Relaxed structures from a DFT study of these cases:
- solid Zn(C5H14N2)Cl2 (C5H14N2 has SMILES CN(C)CCCN); molecular crystal, 8 formula units per primitive cell
- gaseous Zn(C5H14N2)Cl2 (C5H14N2 has SMILES CN(C)CCCN); 8 formula units per primitive cell

They can include metastable forms, forms that only their symmetry keeps from distorting, and reference structures, such as a clean host or a free molecule. Many lattices were held, and may come from another functional.

The crystal (Zn(C5H14N2)Cl2), relaxed in rev-vdW-DF2 with the lattice free:
{"group": "P2_1/c", "cell": {"a": 11.936, "b": 11.689, "c": 14.858, "beta": 112.3}, "sites": [["C", "4e", 0.079, 0.7137, 0.5921], ["C", "4e", 0.0874, 0.5817, 0.1616], ["C", "4e", 0.1006, 0.5328, 0.6752], ["C", "4e", 0.1126, 0.6606, 0.0896], ["C", "4e", 0.2367, 0.2006, 0.5756], ["C", "4e", 0.2803, 0.6415, 0.6949], ["C", "4e", 0.2817, 0.1619, 0.433], ["C", "4e", 0.3708, 0.1588, 0.3815], ["C", "4e", 0.4141, 0.2253, 0.86], ["C", "4e", 0.4252, 0.1095, 0.5963], ["Cl", "4e", 0.0521, 0.2264, 0.7046], ["Cl", "4e", 0.2487, 0.0259, 0.9734], ["Cl", "4e", 0.2819, 0.6574, 0.9369], ["Cl", "4e", 0.4735, 0.5833, 0.3052], ["H", "4e", 0.004, 0.5388, 0.6629], ["H", "4e", 0.0059, 0.0937, 0.342], ["H", "4e", 0.0161, 0.2069, 0.9149], ["H", "4e", 0.0592, 0.6303, 0.0151], ["H", "4e", 0.0872, 0.6685, 0.5292], ["H", "4e", 0.0958, 0.0087, 0.6435], ["H", "4e", 0.1107, 0.0144, 0.1142], ["H", "4e", 0.1484, 0.0139, 0.2433], ["H", "4e", 0.1612, 0.5453, 0.3108], ["H", "4e", 0.172, 0.2322, 0.0374], ["H", "4e", 0.1895, 0.1173, 0.5654], ["H", "4e", 0.2078, 0.652, 0.097], ["H", "4e", 0.209, 0.2237, 0.3958], ["H", "4e", 0.2403, 0.0761, 0.4285], ["H", "4e", 0.26, 0.5971, 0.2702], ["H", "4e", 0.2747, 0.2213, 0.6535], ["H", "4e", 0.2878, 0.6027, 0.6296], ["H", "4e", 0.323, 0.7265, 0.7082], ["H", "4e", 0.3235, 0.1168, 0.3106], ["H", "4e", 0.3279, 0.5874, 0.7584], ["H", "4e", 0.3358, 0.1691, 0.8231], ["H", "4e", 0.3834, 0.0236, 0.5861], ["H", "4e", 0.4266, 0.711, 0.5168], ["H", "4e", 0.4493, 0.1036, 0.4206], ["H", "4e", 0.456, 0.1328, 0.6735], ["H", "4e", 0.463, 0.2384, 0.8108], ["H", "4e", 0.4806, 0.5878, 0.5702], ["H", "4e", 0.4959, 0.6082, 0.9246], ["N", "4e", 0.1514, 0.6498, 0.6827], ["N", "4e", 0.1709, 0.6053, 0.2635], ["N", "4e", 0.3352, 0.1951, 0.5382], ["N", "4e", 0.4942, 0.165, 0.9497], ["Zn", "4e", 0.1392, 0.7342, 0.8032], ["Zn", "4e", 0.4094, 0.1434, 0.0443]]}

A free molecule (5 C, 2 Cl, 14 H, 2 N and 1 Zn atoms), relaxed in rev-vdW-DF2:
24
pbc="F F F"
H -2.169 0.023 0.077
H -2.157 -1.508 0.931
H -1.988 0.167 2.606
H -0.385 -0.613 2.508
H -0.706 -0.067 -2.638
H 0.409 1.317 -2.323
H -1.081 1.155 -1.379
H 1.207 -1.597 -2.311
H 2.181 -1.448 -0.8
H 2.239 -0.152 -2.031
H 0.28 -1.822 0.43
H -0.815 -1.873 -0.981
H -0.124 1.738 2.615
H -1.035 1.995 1.271
Cl 1.866 2.965 -0.363
Cl 2.513 -0.327 1.896
C -1.519 -0.651 0.662
C -1.1 0.026 1.966
C -0.272 0.592 -1.861
C 1.593 -0.897 -1.546
C -0.385 -1.21 -0.201
N -0.411 1.319 1.725
N 0.478 -0.2 -0.868
Zn 1.382 1.068 0.614
